Relaxed structures from a DFT study of SiBr2 adsorbed on Si-terminated tetragonal MoSi2(112)

They can include metastable forms and reference structures, such as a clean host or a free molecule. Learned potentials proposed many of the starting structures, and made any amorphous part.

A slab (Br2Mo24Si61), relaxed in rev-vdW-DF2 with the first 48 atoms held:
87
Lattice="12.8556 0 0 -3.222 9.6417 0 0 0 25" pbc="T T F"
Si 3.178 3.18 6
Si 9.606 3.18 6
Si -0.039 6.394 6
Si 6.389 6.394 6
Si 3.172 9.608 6
Si 9.6 9.608 6
Si 5.609 2.397 6.673
Si 12.036 2.397 6.673
Si 2.392 5.611 6.673
Si 8.82 5.611 6.673
Si -0.825 8.825 6.673
Si 5.603 8.825 6.673
Mo 1.581 1.583 7.321
Mo 8.009 1.583 7.321
Mo 4.793 4.797 7.321
Mo 11.22 4.797 7.321
Mo 1.576 8.011 7.321
Mo 8.004 8.011 7.321
Si 3.982 0.769 7.968
Si 10.41 0.769 7.968
Si 0.765 3.983 7.968
Si 7.193 3.983 7.968
Si 3.977 7.197 7.968
Si 10.404 7.197 7.968
Si 3.196 3.199 8.641
Si 9.624 3.199 8.641
Si -0.02 6.413 8.641
Si 6.407 6.413 8.641
Si 3.191 9.627 8.641
Si 9.619 9.627 8.641
Mo 5.597 2.385 9.289
Mo 12.024 2.385 9.289
Mo 2.38 5.599 9.289
Mo 8.808 5.599 9.289
Mo -0.836 8.813 9.289
Mo 5.591 8.813 9.289
Si 1.57 1.571 9.937
Si 7.997 1.571 9.937
Si 4.781 4.785 9.937
Si 11.209 4.785 9.937
Si 1.564 7.999 9.937
Si 7.992 7.999 9.937
Si 4 0.787 10.609
Si 10.428 0.787 10.609
Si 0.784 4.001 10.609
Si 7.212 4.001 10.609
Si 3.995 7.215 10.609
Si 10.423 7.215 10.609
Mo 3.191 3.186 11.264
Mo 9.617 3.191 11.276
Mo -0.03 6.399 11.261
Mo 6.401 6.399 11.259
Mo 3.182 9.625 11.266
Mo 9.609 9.615 11.264
Si 2.397 5.614 11.85
Si -0.828 8.827 11.847
Si 5.618 2.403 11.905
Si 12.033 2.398 11.853
Si 8.8 5.629 11.851
Si 5.602 8.833 11.856
Si 1.59 1.564 12.723
Si 8.001 1.575 12.742
Si -1.588 4.786 12.673
Si 4.806 4.772 12.743
Si 1.585 7.989 12.733
Si 8.021 7.992 12.728
Mo 4.002 0.794 13.152
Mo 10.452 0.801 13.172
Mo 0.811 4.023 13.177
Mo 7.255 4.048 13.224
Mo 4.02 7.234 13.167
Mo -2.392 7.25 13.173
Si 6.43 6.366 13.842
Si 3.224 3.149 13.857
Si 9.644 3.088 13.881
Si 0.011 6.361 13.863
Si 3.23 9.555 13.851
Si 9.638 9.56 13.864
Si -0.538 2.256 14.326
Si 9.242 5.415 14.279
Si 2.622 5.518 14.334
Si -0.581 8.725 14.328
Si 5.871 8.687 14.348
Si 5.712 2.124 14.48
Si 6.847 3.676 15.701
Br 5.576 5.018 17.007
Br 8.442 2.845 17.095

A slab (Br2Mo24Si61), relaxed in rev-vdW-DF2 with the first 48 atoms held:
87
Lattice="12.8556 0 0 -3.222 9.6417 0 0 0 25" pbc="T T F"
Si 3.178 3.18 6
Si 9.606 3.18 6
Si -0.039 6.394 6
Si 6.389 6.394 6
Si 3.172 9.608 6
Si 9.6 9.608 6
Si 5.609 2.397 6.673
Si 12.036 2.397 6.673
Si 2.392 5.611 6.673
Si 8.82 5.611 6.673
Si -0.825 8.825 6.673
Si 5.603 8.825 6.673
Mo 1.581 1.583 7.321
Mo 8.009 1.583 7.321
Mo 4.793 4.797 7.321
Mo 11.22 4.797 7.321
Mo 1.576 8.011 7.321
Mo 8.004 8.011 7.321
Si 3.982 0.769 7.968
Si 10.41 0.769 7.968
Si 0.765 3.983 7.968
Si 7.193 3.983 7.968
Si 3.977 7.197 7.968
Si 10.404 7.197 7.968
Si 3.196 3.199 8.641
Si 9.624 3.199 8.641
Si -0.02 6.413 8.641
Si 6.407 6.413 8.641
Si 3.191 9.627 8.641
Si 9.619 9.627 8.641
Mo 5.597 2.385 9.289
Mo 12.024 2.385 9.289
Mo 2.38 5.599 9.289
Mo 8.808 5.599 9.289
Mo -0.836 8.813 9.289
Mo 5.591 8.813 9.289
Si 1.57 1.571 9.937
Si 7.997 1.571 9.937
Si 4.781 4.785 9.937
Si 11.209 4.785 9.937
Si 1.564 7.999 9.937
Si 7.992 7.999 9.937
Si 4 0.787 10.609
Si 10.428 0.787 10.609
Si 0.784 4.001 10.609
Si 7.212 4.001 10.609
Si 3.995 7.215 10.609
Si 10.423 7.215 10.609
Mo 3.204 3.204 11.313
Mo 9.62 3.184 11.257
Mo -0.035 6.406 11.261
Mo 6.398 6.407 11.264
Mo 3.194 9.616 11.277
Mo 9.603 9.62 11.266
Si 8.825 5.613 11.845
Si 5.595 2.407 11.909
Si 12.036 2.395 11.852
Si 2.404 5.605 11.851
Si -0.828 8.825 11.853
Si 5.599 8.822 11.852
Si 1.555 1.571 12.724
Si 8.039 1.579 12.672
Si 4.817 4.809 12.698
Si 11.21 4.792 12.723
Si 1.542 8.013 12.705
Si 8.002 8.001 12.709
Mo 4.007 0.79 13.147
Mo 7.253 4.013 13.143
Mo 10.441 0.807 13.177
Mo 0.798 4.027 13.164
Mo -2.42 7.239 13.18
Mo 4.012 7.235 13.169
Si 3.089 3.151 13.895
Si 9.615 3.191 13.855
Si -0.092 6.436 13.858
Si 6.397 6.35 13.872
Si 3.165 9.544 13.862
Si 9.582 9.635 13.869
Si -0.819 2.517 14.344
Si 8.859 5.645 14.321
Si 2.239 5.872 14.311
Si 5.792 8.732 14.332
Si -0.873 9.011 14.338
Si 5.988 2.191 14.413
Si 4.438 3.152 15.858
Br 4.988 5.043 16.991
Br 3.252 1.942 17.35

A slab (Br2Mo24Si61), relaxed in rev-vdW-DF2 with the first 48 atoms held:
87
Lattice="12.8556 0 0 -3.222 9.6417 0 0 0 25" pbc="T T F"
Si 3.178 3.18 6
Si 9.606 3.18 6
Si -0.039 6.394 6
Si 6.389 6.394 6
Si 3.172 9.608 6
Si 9.6 9.608 6
Si 5.609 2.397 6.673
Si 12.036 2.397 6.673
Si 2.392 5.611 6.673
Si 8.82 5.611 6.673
Si -0.825 8.825 6.673
Si 5.603 8.825 6.673
Mo 1.581 1.583 7.321
Mo 8.009 1.583 7.321
Mo 4.793 4.797 7.321
Mo 11.22 4.797 7.321
Mo 1.576 8.011 7.321
Mo 8.004 8.011 7.321
Si 3.982 0.769 7.968
Si 10.41 0.769 7.968
Si 0.765 3.983 7.968
Si 7.193 3.983 7.968
Si 3.977 7.197 7.968
Si 10.404 7.197 7.968
Si 3.196 3.199 8.641
Si 9.624 3.199 8.641
Si -0.02 6.413 8.641
Si 6.407 6.413 8.641
Si 3.191 9.627 8.641
Si 9.619 9.627 8.641
Mo 5.597 2.385 9.289
Mo 12.024 2.385 9.289
Mo 2.38 5.599 9.289
Mo 8.808 5.599 9.289
Mo -0.836 8.813 9.289
Mo 5.591 8.813 9.289
Si 1.57 1.571 9.937
Si 7.997 1.571 9.937
Si 4.781 4.785 9.937
Si 11.209 4.785 9.937
Si 1.564 7.999 9.937
Si 7.992 7.999 9.937
Si 4 0.787 10.609
Si 10.428 0.787 10.609
Si 0.784 4.001 10.609
Si 7.212 4.001 10.609
Si 3.995 7.215 10.609
Si 10.423 7.215 10.609
Mo 3.19 3.195 11.268
Mo 9.616 3.187 11.266
Mo -0.035 6.403 11.262
Mo 6.395 6.407 11.27
Mo 3.188 9.604 11.261
Mo 9.615 9.615 11.258
Si 12.039 2.405 11.843
Si 2.372 5.633 11.819
Si 8.819 5.609 11.85
Si 5.614 2.396 11.854
Si -0.827 8.833 11.851
Si 5.598 8.82 11.937
Si 8.04 8.024 12.646
Si 1.584 1.565 12.737
Si 8.033 1.558 12.726
Si 4.822 4.776 12.713
Si 11.224 4.775 12.737
Si 1.57 7.997 12.74
Mo 4.023 0.806 13.163
Mo 10.469 0.802 13.164
Mo 0.797 4.022 13.175
Mo 7.242 4.021 13.173
Mo -2.419 7.236 13.172
Mo 3.999 7.233 13.228
Si 6.428 6.355 13.848
Si 3.194 9.582 13.842
Si 3.242 3.108 13.869
Si 9.642 3.119 13.875
Si -0.006 6.37 13.862
Si 9.642 9.569 13.865
Si 2.651 5.41 14.239
Si -0.622 2.296 14.302
Si 5.872 2.274 14.342
Si 9.074 5.477 14.321
Si -0.613 8.735 14.336
Si 6.099 8.677 14.578
Si 4.395 7.573 15.719
Br 5.158 5.842 17.01
Br 2.898 8.623 17.076

A slab (Br2Mo24Si61), relaxed in rev-vdW-DF2 with the first 48 atoms held:
87
Lattice="12.8556 0 0 -3.222 9.6417 0 0 0 25" pbc="T T F"
Si 3.178 3.18 6
Si 9.606 3.18 6
Si -0.039 6.394 6
Si 6.389 6.394 6
Si 3.172 9.608 6
Si 9.6 9.608 6
Si 5.609 2.397 6.673
Si 12.036 2.397 6.673
Si 2.392 5.611 6.673
Si 8.82 5.611 6.673
Si -0.825 8.825 6.673
Si 5.603 8.825 6.673
Mo 1.581 1.583 7.321
Mo 8.009 1.583 7.321
Mo 4.793 4.797 7.321
Mo 11.22 4.797 7.321
Mo 1.576 8.011 7.321
Mo 8.004 8.011 7.321
Si 3.982 0.769 7.968
Si 10.41 0.769 7.968
Si 0.765 3.983 7.968
Si 7.193 3.983 7.968
Si 3.977 7.197 7.968
Si 10.404 7.197 7.968
Si 3.196 3.199 8.641
Si 9.624 3.199 8.641
Si -0.02 6.413 8.641
Si 6.407 6.413 8.641
Si 3.191 9.627 8.641
Si 9.619 9.627 8.641
Mo 5.597 2.385 9.289
Mo 12.024 2.385 9.289
Mo 2.38 5.599 9.289
Mo 8.808 5.599 9.289
Mo -0.836 8.813 9.289
Mo 5.591 8.813 9.289
Si 1.57 1.571 9.937
Si 7.997 1.571 9.937
Si 4.781 4.785 9.937
Si 11.209 4.785 9.937
Si 1.564 7.999 9.937
Si 7.992 7.999 9.937
Si 4 0.787 10.609
Si 10.428 0.787 10.609
Si 0.784 4.001 10.609
Si 7.212 4.001 10.609
Si 3.995 7.215 10.609
Si 10.423 7.215 10.609
Mo -0.033 6.4 11.211
Mo 3.184 3.194 11.267
Mo 9.62 3.194 11.264
Mo 6.401 6.404 11.26
Mo 3.188 9.624 11.254
Mo 9.617 9.618 11.269
Si 5.616 2.406 11.847
Si 12.047 2.398 11.848
Si 2.407 5.601 11.873
Si 8.806 5.638 11.852
Si -0.825 8.83 11.873
Si 5.612 8.829 11.851
Si 8.006 1.588 12.735
Si 11.2 4.753 12.681
Si 1.572 8 12.67
Si 1.611 1.561 12.763
Si 4.775 4.808 12.794
Si 8.001 8.008 12.767
Mo 4.03 0.781 13.157
Mo 10.449 0.808 13.165
Mo 0.81 4.042 13.188
Mo 7.234 4.026 13.168
Mo -2.389 7.24 13.185
Mo 3.993 7.242 13.15
Si -0.114 6.311 13.721
Si 9.631 3.134 13.88
Si 3.172 3.199 13.878
Si 6.399 6.402 13.858
Si 3.183 9.632 13.861
Si 9.65 9.573 13.877
Si -0.599 2.305 14.311
Si 5.612 2.466 14.309
Si 9.06 5.503 14.316
Si 5.605 8.893 14.317
Si 2.226 5.996 14.533
Si -0.402 8.634 14.547
Si 0.965 7.36 16.115
Br -0.328 6.066 17.442
Br 2.302 8.69 17.38

A slab (Br2Mo24Si61), relaxed in rev-vdW-DF2 with the first 48 atoms held:
87
Lattice="12.8556 0 0 -3.222 9.6417 0 0 0 25" pbc="T T F"
Si 3.178 3.18 6
Si 9.606 3.18 6
Si -0.039 6.394 6
Si 6.389 6.394 6
Si 3.172 9.608 6
Si 9.6 9.608 6
Si 5.609 2.397 6.673
Si 12.036 2.397 6.673
Si 2.392 5.611 6.673
Si 8.82 5.611 6.673
Si -0.825 8.825 6.673
Si 5.603 8.825 6.673
Mo 1.581 1.583 7.321
Mo 8.009 1.583 7.321
Mo 4.793 4.797 7.321
Mo 11.22 4.797 7.321
Mo 1.576 8.011 7.321
Mo 8.004 8.011 7.321
Si 3.982 0.769 7.968
Si 10.41 0.769 7.968
Si 0.765 3.983 7.968
Si 7.193 3.983 7.968
Si 3.977 7.197 7.968
Si 10.404 7.197 7.968
Si 3.196 3.199 8.641
Si 9.624 3.199 8.641
Si -0.02 6.413 8.641
Si 6.407 6.413 8.641
Si 3.191 9.627 8.641
Si 9.619 9.627 8.641
Mo 5.597 2.385 9.289
Mo 12.024 2.385 9.289
Mo 2.38 5.599 9.289
Mo 8.808 5.599 9.289
Mo -0.836 8.813 9.289
Mo 5.591 8.813 9.289
Si 1.57 1.571 9.937
Si 7.997 1.571 9.937
Si 4.781 4.785 9.937
Si 11.209 4.785 9.937
Si 1.564 7.999 9.937
Si 7.992 7.999 9.937
Si 4 0.787 10.609
Si 10.428 0.787 10.609
Si 0.784 4.001 10.609
Si 7.212 4.001 10.609
Si 3.995 7.215 10.609
Si 10.423 7.215 10.609
Mo 3.191 3.17 11.326
Mo 9.611 3.184 11.259
Mo -0.035 6.413 11.257
Mo 6.401 6.404 11.265
Mo 3.186 9.619 11.286
Mo 9.609 9.618 11.263
Si 5.583 2.431 11.849
Si 8.822 5.619 11.842
Si -0.838 8.826 11.813
Si 12.039 2.393 11.857
Si 2.412 5.603 11.864
Si 5.604 8.819 11.858
Si 8.064 1.566 12.641
Si 1.58 1.611 12.737
Si 11.199 4.786 12.711
Si 1.566 8.005 12.681
Si 8.01 8.004 12.722
Si 4.806 4.776 12.793
Mo 0.769 4.045 13.15
Mo 4.057 0.763 13.237
Mo 10.455 0.817 13.185
Mo 7.26 4.027 13.157
Mo 4.028 7.23 13.163
Mo 10.436 7.228 13.173
Si 12.839 0.027 13.848
Si -0.061 6.403 13.846
Si 9.615 3.186 13.86
Si 6.422 6.365 13.864
Si 3.201 9.498 13.895
Si 3.078 3.437 13.976
Si 6.096 2.162 14.289
Si 8.922 5.608 14.332
Si 5.827 8.719 14.345
Si -0.844 8.878 14.254
Si -0.84 2.561 14.367
Si 2.26 5.898 14.373
Si 3.524 1.706 15.457
Br 5.283 2.266 16.917
Br 1.898 1.194 16.981
